Relaxed structures from a DFT study of Zn at the (11-23)[1-100] symmetric tilt grain boundary in hcp Ru

They can include metastable forms and reference structures, such as a clean host or a free molecule. Learned potentials proposed many of the starting structures, and made any amorphous part.

A periodic cell (Ru155Zn), relaxed in r2SCAN with the first 21 atoms held:
156
Lattice="7.0255 -5.8839 0 7.0255 5.8839 0 0 0 26.038" pbc="T T T"
Ru 4.684 -3.165 0
Ru 9.367 -3.165 0
Ru 7.025 2.719 0
Ru 1.209 0.243 0.578
Ru 5.892 0.243 0.578
Ru 10.576 0.243 0.578
Ru 6.915 -2.147 1.208
Ru 4.573 3.737 1.208
Ru 9.257 3.737 1.208
Ru 6.079 -4.632 1.687
Ru 3.737 1.252 1.687
Ru 8.42 1.252 1.687
Ru 7.972 -4.632 24.351
Ru 5.631 1.252 24.351
Ru 10.314 1.252 24.351
Ru 7.135 -2.147 24.83
Ru 4.794 3.737 24.83
Ru 9.478 3.737 24.83
Ru 3.475 0.243 25.46
Ru 8.159 0.243 25.46
Ru 12.842 0.243 25.46
Ru 4.513 -1.29 2.032
Ru 9.198 -1.29 2.035
Ru 6.856 4.593 2.032
Ru 8.398 -3.756 2.559
Ru 6.056 2.127 2.558
Ru 10.739 2.126 2.56
Ru 2.162 -0.33 3.08
Ru 6.845 -0.33 3.081
Ru 11.528 -0.332 3.081
Ru 6.055 -2.784 3.594
Ru 3.712 3.099 3.595
Ru 8.397 3.1 3.595
Ru 6.851 -5.277 4.081
Ru 4.51 0.61 4.078
Ru 9.193 0.61 4.08
Ru 3.716 -1.872 4.54
Ru 8.4 -1.874 4.544
Ru 6.057 4.012 4.539
Ru 2.152 1.545 5.035
Ru 6.836 1.547 5.031
Ru 11.519 1.544 5.032
Ru 1.375 -0.923 5.528
Ru 6.059 -0.924 5.527
Ru 10.744 -0.928 5.532
Ru 6.841 -3.403 6.018
Ru 4.5 2.483 6.021
Ru 9.181 2.482 6.02
Ru 3.708 0.004 6.508
Ru 8.389 -0.003 6.513
Ru 13.077 0.001 6.51
Ru 4.495 -2.479 6.998
Ru 9.181 -2.478 7.006
Ru 6.838 3.4 7
Ru 1.371 0.931 7.49
Ru 6.052 0.928 7.49
Ru 10.735 0.929 7.484
Ru 2.141 -1.537 7.984
Ru 6.827 -1.537 7.982
Ru 11.506 -1.538 7.987
Ru 6.043 -4.008 8.466
Ru 3.704 1.869 8.489
Ru 8.385 1.874 8.479
Ru 4.497 -0.608 8.939
Ru 9.177 -0.609 8.944
Ru 6.843 5.291 8.95
Ru 3.695 -3.091 9.412
Ru 8.377 -3.092 9.434
Ru 6.039 2.792 9.423
Ru 2.144 0.332 9.939
Ru 6.813 0.331 9.937
Ru 11.51 0.325 9.933
Ru 6.026 -2.115 10.463
Ru 10.703 -2.129 10.473
Ru 8.382 3.752 10.458
Ru 6.816 -4.633 10.943
Ru 4.487 1.307 10.994
Ru 9.194 1.298 10.986
Ru 3.707 -1.243 11.331
Ru 8.361 -1.23 11.329
Ru 6.037 4.629 11.337
Ru 4.525 -3.741 11.817
Ru 6.905 2.153 11.808
Ru 9.228 -3.743 11.852
Ru 1.195 -0.256 12.427
Ru 10.572 -0.265 12.43
Ru 5.895 -0.244 12.4
Zn 7.022 -2.807 13.02
Ru 4.711 3.152 13.043
Ru 9.324 3.155 12.988
Ru 3.473 -0.275 13.614
Ru 8.149 -0.258 13.644
Ru 12.847 -0.268 13.619
Ru 4.821 -3.755 14.186
Ru 9.518 -3.756 14.223
Ru 7.141 2.141 14.231
Ru 10.336 -1.252 14.708
Ru 5.683 -1.237 14.71
Ru 8.007 4.621 14.703
Ru 9.558 1.297 15.042
Ru 7.228 -4.644 15.096
Ru 4.851 1.29 15.053
Ru 3.343 -2.137 15.564
Ru 8.018 -2.122 15.579
Ru 5.663 3.744 15.581
Ru 2.534 0.316 16.109
Ru 7.231 0.324 16.104
Ru 11.9 0.324 16.102
Ru 5.668 -3.099 16.605
Ru 10.349 -3.098 16.625
Ru 8.006 2.785 16.614
Ru 4.869 -0.615 17.095
Ru 9.549 -0.615 17.1
Ru 7.203 5.285 17.091
Ru 10.341 1.863 17.548
Ru 8.003 -4.014 17.572
Ru 5.661 1.868 17.56
Ru 2.539 -1.546 18.052
Ru 7.218 -1.544 18.057
Ru 11.905 -1.545 18.056
Ru 7.994 0.922 18.549
Ru 12.675 0.925 18.549
Ru 3.312 0.922 18.554
Ru 4.866 -2.484 19.032
Ru 9.552 -2.486 19.041
Ru 7.21 3.393 19.039
Ru 0.971 -0.004 19.529
Ru 5.659 -0.008 19.525
Ru 10.341 0 19.531
Ru 7.207 -3.408 20.021
Ru 4.867 2.476 20.019
Ru 9.548 2.478 20.018
Ru 3.305 -0.933 20.507
Ru 7.991 -0.929 20.511
Ru 12.674 -0.928 20.511
Ru 2.531 1.541 21.006
Ru 7.213 1.542 21.008
Ru 11.898 1.541 21.004
Ru 5.65 -1.876 21.495
Ru 10.334 -1.874 21.499
Ru 7.994 4.009 21.5
Ru 7.198 -5.281 21.957
Ru 4.856 0.606 21.959
Ru 9.539 0.607 21.96
Ru 7.996 -2.786 22.444
Ru 5.653 3.098 22.443
Ru 10.339 3.098 22.443
Ru 2.523 -0.333 22.957
Ru 7.207 -0.332 22.957
Ru 11.89 -0.332 22.958
Ru 5.654 -3.757 23.479
Ru 3.312 2.125 23.478
Ru 7.996 2.126 23.48
Ru 4.853 -1.292 24.005
Ru 9.537 -1.292 24.008
Ru 7.195 4.591 24.008

A periodic cell (Ru155Zn), relaxed in r2SCAN with the first 21 atoms held:
156
Lattice="7.0255 -5.8839 0 7.0255 5.8839 0 0 0 26.038" pbc="T T T"
Ru 4.684 -3.165 0
Ru 9.367 -3.165 0
Ru 7.025 2.719 0
Ru 1.209 0.243 0.578
Ru 5.892 0.243 0.578
Ru 10.576 0.243 0.578
Ru 6.915 -2.147 1.208
Ru 4.573 3.737 1.208
Ru 9.257 3.737 1.208
Ru 6.079 -4.632 1.687
Ru 3.737 1.252 1.687
Ru 8.42 1.252 1.687
Ru 7.972 -4.632 24.351
Ru 5.631 1.252 24.351
Ru 10.314 1.252 24.351
Ru 7.135 -2.147 24.83
Ru 4.794 3.737 24.83
Ru 9.478 3.737 24.83
Ru 3.475 0.243 25.46
Ru 8.159 0.243 25.46
Ru 12.842 0.243 25.46
Ru 4.517 -1.291 2.034
Ru 9.202 -1.293 2.036
Ru 6.859 4.592 2.033
Ru 8.401 -3.757 2.559
Ru 6.059 2.128 2.559
Ru 10.742 2.126 2.56
Ru 2.168 -0.332 3.081
Ru 6.851 -0.332 3.08
Ru 11.534 -0.333 3.081
Ru 6.062 -2.79 3.597
Ru 3.721 3.097 3.596
Ru 8.403 3.097 3.595
Ru 6.86 -5.274 4.078
Ru 4.519 0.606 4.08
Ru 9.201 0.607 4.079
Ru 3.726 -1.876 4.542
Ru 8.41 -1.876 4.542
Ru 6.068 4.01 4.539
Ru 2.165 1.541 5.033
Ru 6.848 1.542 5.033
Ru 11.53 1.546 5.032
Ru 1.387 -0.924 5.53
Ru 6.073 -0.926 5.531
Ru 10.758 -0.926 5.529
Ru 6.853 -3.404 6.017
Ru 4.514 2.473 6.022
Ru 9.199 2.48 6.02
Ru 3.723 -0.002 6.515
Ru 8.407 0.002 6.512
Ru 13.09 -0.007 6.512
Ru 4.512 -2.481 7
Ru 9.194 -2.479 6.997
Ru 6.856 3.402 7.002
Ru 1.39 0.925 7.485
Ru 6.073 0.924 7.488
Ru 10.755 0.921 7.488
Ru 2.16 -1.549 7.992
Ru 6.848 -1.541 7.982
Ru 11.531 -1.545 7.985
Ru 6.067 -4.003 8.48
Ru 3.727 1.869 8.47
Ru 8.414 1.869 8.475
Ru 9.201 -0.614 8.947
Ru 6.861 5.275 8.942
Ru 4.518 -0.611 8.956
Ru 3.715 -3.096 9.428
Ru 8.4 -3.103 9.424
Ru 6.07 2.786 9.428
Ru 2.175 0.331 9.927
Ru 6.859 0.343 9.931
Ru 11.533 0.327 9.927
Ru 6.063 -2.158 10.444
Ru 10.73 -2.126 10.465
Ru 8.411 3.76 10.481
Ru 4.517 1.316 10.919
Ru 6.853 -4.598 10.981
Ru 9.195 1.274 11.001
Ru 8.422 -1.281 11.349
Ru 6.054 4.641 11.335
Ru 3.698 -1.247 11.36
Ru 9.27 -3.754 11.813
Ru 4.578 -3.738 11.8
Ru 6.935 2.169 11.813
Ru 1.202 -0.252 12.406
Zn 5.884 -0.282 12.37
Ru 10.606 -0.263 12.407
Ru 4.669 3.113 13.005
Ru 9.378 3.108 13.037
Ru 7.049 -2.791 13.067
Ru 8.098 -0.29 13.605
Ru 12.835 -0.273 13.628
Ru 3.416 -0.304 13.675
Ru 4.786 -3.743 14.217
Ru 9.465 -3.748 14.232
Ru 7.124 2.169 14.227
Ru 5.632 -1.25 14.703
Ru 10.306 -1.241 14.69
Ru 8.016 4.65 14.696
Ru 7.193 -4.607 15.062
Ru 4.832 1.286 15.068
Ru 9.517 1.275 15.052
Ru 3.305 -2.146 15.578
Ru 7.976 -2.125 15.563
Ru 5.629 3.752 15.572
Ru 2.504 0.337 16.132
Ru 7.192 0.337 16.096
Ru 11.874 0.327 16.102
Ru 5.641 -3.085 16.607
Ru 10.327 -3.09 16.61
Ru 7.987 2.79 16.616
Ru 4.848 -0.606 17.097
Ru 9.524 -0.608 17.091
Ru 7.183 5.274 17.093
Ru 7.973 -4.011 17.567
Ru 5.639 1.876 17.561
Ru 10.318 1.868 17.566
Ru 2.519 -1.549 18.058
Ru 7.2 -1.544 18.051
Ru 11.882 -1.545 18.053
Ru 3.294 0.92 18.549
Ru 7.974 0.924 18.544
Ru 12.658 0.924 18.547
Ru 4.853 -2.482 19.037
Ru 9.536 -2.479 19.041
Ru 7.193 3.405 19.038
Ru 0.958 0.002 19.528
Ru 5.642 0.001 19.531
Ru 10.324 0.002 19.527
Ru 7.192 -3.404 20.019
Ru 4.851 2.479 20.02
Ru 9.534 2.477 20.019
Ru 3.294 -0.928 20.51
Ru 7.977 -0.928 20.509
Ru 12.661 -0.927 20.511
Ru 2.519 1.542 21.005
Ru 7.202 1.542 21.004
Ru 11.886 1.542 21.005
Ru 5.641 -1.874 21.496
Ru 10.325 -1.874 21.497
Ru 7.983 4.009 21.496
Ru 7.19 -5.275 21.96
Ru 4.848 0.609 21.959
Ru 9.532 0.608 21.959
Ru 7.988 -2.785 22.442
Ru 5.647 3.1 22.442
Ru 10.331 3.099 22.443
Ru 2.517 -0.332 22.958
Ru 7.2 -0.331 22.958
Ru 11.884 -0.332 22.958
Ru 5.651 -3.757 23.479
Ru 3.308 2.127 23.48
Ru 7.992 2.127 23.479
Ru 4.85 -1.292 24.007
Ru 9.533 -1.292 24.007
Ru 7.192 4.592 24.006

A periodic cell (Ru155Zn), relaxed in r2SCAN with the first 21 atoms held:
156
Lattice="7.0255 -5.8839 0 7.0255 5.8839 0 0 0 26.038" pbc="T T T"
Ru 4.684 -3.165 0
Ru 9.367 -3.165 0
Ru 7.025 2.719 0
Ru 1.209 0.243 0.578
Ru 5.892 0.243 0.578
Ru 10.576 0.243 0.578
Ru 6.915 -2.147 1.208
Ru 4.573 3.737 1.208
Ru 9.257 3.737 1.208
Ru 6.079 -4.632 1.687
Ru 3.737 1.252 1.687
Ru 8.42 1.252 1.687
Ru 7.972 -4.632 24.351
Ru 5.631 1.252 24.351
Ru 10.314 1.252 24.351
Ru 7.135 -2.147 24.83
Ru 4.794 3.737 24.83
Ru 9.478 3.737 24.83
Ru 3.475 0.243 25.46
Ru 8.159 0.243 25.46
Ru 12.842 0.243 25.46
Ru 4.515 -1.293 2.035
Ru 9.197 -1.29 2.035
Ru 6.857 4.592 2.034
Ru 8.397 -3.758 2.558
Ru 6.056 2.125 2.559
Ru 10.739 2.124 2.559
Ru 2.161 -0.337 3.084
Ru 6.847 -0.332 3.08
Ru 11.528 -0.333 3.082
Ru 6.056 -2.787 3.594
Ru 3.713 3.098 3.597
Ru 8.397 3.101 3.594
Ru 6.851 -5.278 4.079
Ru 4.511 0.607 4.08
Ru 9.195 0.609 4.077
Ru 3.717 -1.872 4.541
Ru 8.399 -1.877 4.54
Ru 6.057 4.006 4.542
Ru 2.152 1.542 5.032
Ru 6.838 1.545 5.032
Ru 11.519 1.544 5.032
Ru 1.377 -0.928 5.529
Ru 6.058 -0.928 5.529
Ru 10.743 -0.935 5.536
Ru 6.84 -3.405 6.019
Ru 4.5 2.478 6.026
Ru 9.183 2.47 6.024
Ru 3.707 0 6.51
Ru 8.39 -0.005 6.51
Ru 13.076 -0.004 6.508
Ru 4.496 -2.481 7
Ru 9.182 -2.48 6.991
Ru 6.837 3.399 6.997
Ru 1.368 0.926 7.484
Ru 6.051 0.92 7.49
Ru 10.738 0.927 7.492
Ru 2.14 -1.532 7.994
Ru 6.824 -1.545 7.977
Ru 11.509 -1.545 7.982
Ru 6.048 -4.017 8.474
Ru 3.703 1.866 8.489
Ru 8.389 1.869 8.477
Ru 4.501 -0.613 8.948
Ru 9.176 -0.615 8.942
Ru 6.842 5.276 8.951
Ru 8.375 -3.075 9.409
Ru 6.034 2.786 9.422
Ru 10.725 2.782 9.425
Ru 2.151 0.308 9.912
Ru 6.805 0.327 9.942
Ru 11.535 0.329 9.942
Ru 10.714 -2.105 10.445
Ru 6.038 -2.149 10.484
Ru 8.387 3.749 10.461
Ru 6.775 -4.645 10.958
Ru 4.501 1.275 10.984
Ru 9.194 1.292 10.982
Ru 3.7 -1.239 11.332
Ru 8.356 -1.208 11.306
Ru 6.045 4.604 11.348
Ru 4.529 -3.742 11.823
Zn 9.204 -3.732 11.793
Ru 6.907 2.133 11.813
Ru 1.223 -0.258 12.401
Ru 5.893 -0.266 12.421
Ru 10.572 -0.282 12.403
Ru 7.097 -2.749 13.049
Ru 9.338 3.155 13.007
Ru 4.739 3.141 13.095
Ru 3.477 -0.278 13.634
Ru 8.155 -0.254 13.615
Ru 12.839 -0.257 13.607
Ru 4.816 -3.735 14.222
Ru 9.546 -3.741 14.24
Ru 7.145 2.149 14.237
Ru 5.67 -1.263 14.694
Ru 10.342 -1.244 14.693
Ru 7.988 4.644 14.706
Ru 7.209 -4.596 15.048
Ru 4.879 1.27 15.064
Ru 9.552 1.29 15.055
Ru 3.324 -2.129 15.577
Ru 8.02 -2.141 15.573
Ru 5.669 3.753 15.596
Ru 2.532 0.328 16.1
Ru 7.222 0.326 16.106
Ru 11.899 0.332 16.101
Ru 5.666 -3.099 16.617
Ru 10.344 -3.098 16.607
Ru 8.008 2.788 16.615
Ru 4.868 -0.616 17.096
Ru 9.549 -0.607 17.095
Ru 7.207 5.276 17.102
Ru 7.997 -4.011 17.561
Ru 5.656 1.866 17.563
Ru 10.342 1.87 17.564
Ru 7.22 -1.548 18.05
Ru 11.899 -1.553 18.052
Ru 2.536 -1.546 18.054
Ru 3.309 0.924 18.547
Ru 7.994 0.925 18.55
Ru 12.676 0.924 18.551
Ru 4.868 -2.479 19.039
Ru 9.551 -2.482 19.038
Ru 7.208 3.403 19.038
Ru 0.973 -0.001 19.53
Ru 5.657 -0.001 19.53
Ru 10.339 0.001 19.53
Ru 7.206 -3.407 20.019
Ru 4.863 2.477 20.019
Ru 9.548 2.48 20.021
Ru 3.307 -0.928 20.509
Ru 7.988 -0.927 20.51
Ru 12.672 -0.928 20.508
Ru 2.53 1.542 21.005
Ru 7.213 1.542 21.004
Ru 11.897 1.541 21.005
Ru 5.65 -1.875 21.497
Ru 10.333 -1.874 21.496
Ru 7.991 4.009 21.497
Ru 7.198 -5.275 21.96
Ru 4.856 0.608 21.96
Ru 9.539 0.608 21.959
Ru 7.995 -2.786 22.443
Ru 5.653 3.099 22.443
Ru 10.337 3.098 22.443
Ru 2.522 -0.332 22.957
Ru 7.206 -0.333 22.958
Ru 11.889 -0.332 22.956
Ru 5.654 -3.757 23.479
Ru 3.312 2.126 23.48
Ru 7.995 2.127 23.48
Ru 4.853 -1.293 24.006
Ru 9.536 -1.293 24.007
Ru 7.194 4.592 24.008

A periodic cell (Ru155Zn), relaxed in r2SCAN with the first 21 atoms held:
156
Lattice="7.0255 -5.8839 0 7.0255 5.8839 0 0 0 26.038" pbc="T T T"
Ru 4.684 -3.165 0
Ru 9.367 -3.165 0
Ru 7.025 2.719 0
Ru 1.209 0.243 0.578
Ru 5.892 0.243 0.578
Ru 10.576 0.243 0.578
Ru 6.915 -2.147 1.208
Ru 4.573 3.737 1.208
Ru 9.257 3.737 1.208
Ru 6.079 -4.632 1.687
Ru 3.737 1.252 1.687
Ru 8.42 1.252 1.687
Ru 7.972 -4.632 24.351
Ru 5.631 1.252 24.351
Ru 10.314 1.252 24.351
Ru 7.135 -2.147 24.83
Ru 4.794 3.737 24.83
Ru 9.478 3.737 24.83
Ru 3.475 0.243 25.46
Ru 8.159 0.243 25.46
Ru 12.842 0.243 25.46
Ru 4.518 -1.293 2.035
Ru 9.202 -1.292 2.033
Ru 6.859 4.59 2.034
Ru 8.4 -3.762 2.563
Ru 6.059 2.126 2.56
Ru 10.742 2.126 2.558
Ru 2.168 -0.331 3.079
Ru 6.85 -0.333 3.082
Ru 11.535 -0.333 3.079
Ru 6.062 -2.788 3.597
Ru 3.721 3.096 3.596
Ru 8.404 3.099 3.594
Ru 6.861 -5.276 4.077
Ru 4.52 0.605 4.079
Ru 9.202 0.606 4.077
Ru 3.725 -1.874 4.541
Ru 8.409 -1.877 4.541
Ru 6.069 4.009 4.541
Ru 2.162 1.543 5.033
Ru 6.849 1.534 5.038
Ru 11.531 1.539 5.031
Ru 1.388 -0.937 5.532
Ru 6.07 -0.931 5.534
Ru 10.756 -0.931 5.529
Ru 6.854 -3.41 6.021
Ru 4.515 2.474 6.019
Ru 9.197 2.474 6.024
Ru 3.724 -0.006 6.506
Ru 8.407 -0.004 6.506
Ru 13.089 -0.005 6.505
Ru 4.513 -2.492 7.005
Ru 9.197 -2.484 6.999
Ru 6.855 3.399 7.007
Ru 1.389 0.93 7.494
Ru 6.073 0.921 7.487
Ru 10.755 0.92 7.483
Ru 6.85 -1.55 7.986
Ru 2.163 -1.55 7.982
Ru 11.526 -1.547 7.981
Ru 6.067 -4.02 8.482
Ru 3.72 1.869 8.482
Ru 8.414 1.86 8.488
Ru 4.523 -0.615 8.938
Ru 9.198 -0.594 8.932
Ru 6.858 5.261 8.945
Ru 3.74 -3.101 9.436
Ru 8.398 -3.121 9.413
Ru 6.035 2.792 9.437
Ru 2.164 0.313 9.928
Ru 6.851 0.345 9.915
Ru 11.529 0.307 9.936
Ru 6.052 -2.147 10.448
Ru 10.773 -2.163 10.459
Ru 8.395 3.753 10.458
Ru 9.208 1.31 10.946
Ru 6.866 -4.607 10.982
Ru 4.519 1.266 10.992
Ru 3.728 -1.265 11.33
Zn 8.376 -1.301 11.333
Ru 6.079 4.623 11.341
Ru 4.586 -3.762 11.826
Ru 9.256 -3.789 11.809
Ru 6.931 2.121 11.813
Ru 1.211 -0.271 12.436
Ru 5.877 -0.276 12.429
Ru 10.54 -0.287 12.397
Ru 7.031 -2.787 13.045
Ru 4.692 3.141 13.025
Ru 9.371 3.149 13.023
Ru 3.486 -0.235 13.594
Ru 12.802 -0.225 13.596
Ru 8.067 -0.27 13.663
Ru 4.788 -3.713 14.243
Ru 9.458 -3.736 14.221
Ru 7.124 2.168 14.226
Ru 5.649 -1.243 14.703
Ru 10.311 -1.249 14.683
Ru 7.959 4.638 14.701
Ru 9.529 1.289 15.035
Ru 7.182 -4.599 15.072
Ru 4.844 1.304 15.068
Ru 3.293 -2.124 15.582
Ru 7.987 -2.134 15.577
Ru 5.641 3.763 15.578
Ru 2.507 0.336 16.095
Ru 7.201 0.333 16.098
Ru 11.868 0.336 16.098
Ru 5.642 -3.092 16.623
Ru 10.324 -3.092 16.616
Ru 7.986 2.795 16.614
Ru 4.846 -0.605 17.093
Ru 9.529 -0.608 17.092
Ru 7.183 5.278 17.099
Ru 7.979 -4.011 17.568
Ru 5.638 1.877 17.562
Ru 10.317 1.875 17.552
Ru 2.515 -1.539 18.055
Ru 7.199 -1.538 18.056
Ru 11.883 -1.538 18.055
Ru 3.291 0.931 18.547
Ru 12.657 0.929 18.549
Ru 7.975 0.929 18.55
Ru 4.848 -2.477 19.039
Ru 9.534 -2.477 19.039
Ru 7.193 3.406 19.039
Ru 0.956 0.005 19.531
Ru 5.641 0.004 19.529
Ru 10.324 0.003 19.527
Ru 7.192 -3.402 20.02
Ru 4.851 2.481 20.018
Ru 9.535 2.482 20.018
Ru 3.292 -0.925 20.508
Ru 7.977 -0.924 20.509
Ru 12.66 -0.925 20.51
Ru 2.519 1.545 21.005
Ru 7.202 1.545 21.005
Ru 11.886 1.545 21.004
Ru 5.64 -1.871 21.498
Ru 10.324 -1.87 21.497
Ru 7.982 4.012 21.498
Ru 7.189 -5.275 21.959
Ru 4.848 0.609 21.958
Ru 9.532 0.61 21.959
Ru 7.988 -2.783 22.443
Ru 5.645 3.1 22.442
Ru 10.331 3.1 22.443
Ru 2.516 -0.331 22.958
Ru 7.2 -0.331 22.958
Ru 11.885 -0.331 22.958
Ru 5.65 -3.756 23.479
Ru 3.308 2.128 23.479
Ru 7.992 2.127 23.48
Ru 4.85 -1.292 24.007
Ru 9.533 -1.292 24.007
Ru 7.193 4.592 24.007

A periodic cell (Ru155Zn), relaxed in r2SCAN with the first 21 atoms held:
156
Lattice="7.0255 -5.8839 0 7.0255 5.8839 0 0 0 26.038" pbc="T T T"
Ru 4.684 -3.165 0
Ru 9.367 -3.165 0
Ru 7.025 2.719 0
Ru 1.209 0.243 0.578
Ru 5.892 0.243 0.578
Ru 10.576 0.243 0.578
Ru 6.915 -2.147 1.208
Ru 4.573 3.737 1.208
Ru 9.257 3.737 1.208
Ru 6.079 -4.632 1.687
Ru 3.737 1.252 1.687
Ru 8.42 1.252 1.687
Ru 7.972 -4.632 24.351
Ru 5.631 1.252 24.351
Ru 10.314 1.252 24.351
Ru 7.135 -2.147 24.83
Ru 4.794 3.737 24.83
Ru 9.478 3.737 24.83
Ru 3.475 0.243 25.46
Ru 8.159 0.243 25.46
Ru 12.842 0.243 25.46
Ru 4.518 -1.294 2.035
Ru 9.2 -1.291 2.034
Ru 6.859 4.589 2.033
Ru 8.401 -3.761 2.555
Ru 6.058 2.123 2.559
Ru 10.743 2.126 2.557
Ru 2.168 -0.336 3.08
Ru 6.852 -0.332 3.081
Ru 11.534 -0.333 3.079
Ru 6.059 -2.788 3.593
Ru 3.721 3.087 3.6
Ru 8.406 3.097 3.593
Ru 6.859 -5.282 4.077
Ru 4.52 0.601 4.081
Ru 9.202 0.593 4.082
Ru 3.725 -1.881 4.542
Ru 8.409 -1.88 4.544
Ru 6.068 4.002 4.539
Ru 2.164 1.537 5.027
Ru 6.846 1.536 5.031
Ru 11.526 1.536 5.029
Ru 1.385 -0.932 5.528
Ru 6.072 -0.941 5.534
Ru 10.752 -0.935 5.533
Ru 6.85 -3.412 6.012
Ru 4.516 2.469 6.016
Ru 9.194 2.483 6.029
Ru 3.719 -0.012 6.512
Ru 8.408 -0.01 6.51
Ru 13.087 -0.01 6.505
Ru 4.515 -2.496 7.001
Ru 9.194 -2.503 7.008
Ru 6.855 3.395 7
Ru 1.382 0.939 7.461
Ru 6.068 0.912 7.489
Ru 10.752 0.905 7.495
Ru 2.165 -1.571 7.968
Ru 6.827 -1.551 7.99
Ru 11.545 -1.547 7.991
Ru 6.07 -4.034 8.483
Ru 3.726 1.882 8.455
Ru 8.408 1.852 8.483
Ru 4.521 -0.637 8.938
Ru 6.841 5.252 8.94
Ru 9.2 -0.628 8.95
Ru 8.396 -3.091 9.406
Ru 6.059 2.762 9.425
Ru 10.74 2.766 9.419
Zn 2.178 0.286 9.905
Ru 6.857 0.31 9.935
Ru 11.529 0.316 9.937
Ru 6.069 -2.149 10.459
Ru 10.734 -2.15 10.466
Ru 8.398 3.722 10.501
Ru 6.842 -4.637 10.999
Ru 4.538 1.274 10.999
Ru 9.184 1.261 10.999
Ru 3.734 -1.316 11.341
Ru 8.422 -1.289 11.345
Ru 6.056 4.614 11.331
Ru 9.277 -3.819 11.812
Ru 4.598 -3.746 11.818
Ru 6.89 2.119 11.809
Ru 1.227 -0.298 12.412
Ru 5.888 -0.285 12.426
Ru 10.585 -0.257 12.426
Ru 7.031 -2.743 13.033
Ru 4.702 3.164 13.045
Ru 9.368 3.157 13.028
Ru 3.47 -0.228 13.593
Ru 8.156 -0.239 13.591
Ru 12.841 -0.234 13.597
Ru 4.785 -3.727 14.233
Ru 9.473 -3.705 14.216
Ru 7.125 2.158 14.221
Ru 5.626 -1.243 14.702
Ru 10.316 -1.236 14.704
Ru 7.968 4.645 14.699
Ru 7.185 -4.573 15.067
Ru 4.844 1.308 15.056
Ru 9.53 1.302 15.053
Ru 3.305 -2.114 15.582
Ru 7.99 -2.114 15.577
Ru 5.652 3.767 15.585
Ru 2.513 0.35 16.093
Ru 7.197 0.343 16.096
Ru 11.884 0.343 16.103
Ru 5.643 -3.084 16.617
Ru 10.327 -3.083 16.617
Ru 7.989 2.801 16.611
Ru 4.846 -0.598 17.098
Ru 9.529 -0.598 17.099
Ru 7.191 5.286 17.1
Ru 7.983 -4 17.562
Ru 5.64 1.884 17.561
Ru 10.322 1.883 17.56
Ru 2.519 -1.532 18.052
Ru 7.202 -1.532 18.055
Ru 11.886 -1.533 18.055
Ru 3.294 0.936 18.547
Ru 7.976 0.934 18.549
Ru 12.661 0.935 18.55
Ru 4.852 -2.471 19.04
Ru 9.536 -2.47 19.04
Ru 7.195 3.412 19.038
Ru 0.959 0.008 19.529
Ru 5.643 0.008 19.529
Ru 10.327 0.009 19.53
Ru 7.194 -3.398 20.02
Ru 4.853 2.485 20.019
Ru 9.536 2.485 20.018
Ru 3.294 -0.921 20.509
Ru 7.978 -0.92 20.508
Ru 12.662 -0.92 20.509
Ru 2.521 1.549 21.005
Ru 7.204 1.549 21.006
Ru 11.889 1.549 21.005
Ru 5.641 -1.867 21.499
Ru 10.325 -1.867 21.499
Ru 7.983 4.016 21.498
Ru 7.19 -5.27 21.959
Ru 4.849 0.613 21.959
Ru 9.532 0.613 21.959
Ru 7.99 -2.782 22.443
Ru 5.647 3.102 22.443
Ru 10.331 3.102 22.443
Ru 2.518 -0.329 22.957
Ru 7.202 -0.329 22.957
Ru 11.885 -0.329 22.958
Ru 5.65 -3.754 23.479
Ru 3.309 2.129 23.479
Ru 7.992 2.129 23.479
Ru 4.851 -1.291 24.008
Ru 9.535 -1.29 24.008
Ru 7.193 4.593 24.008
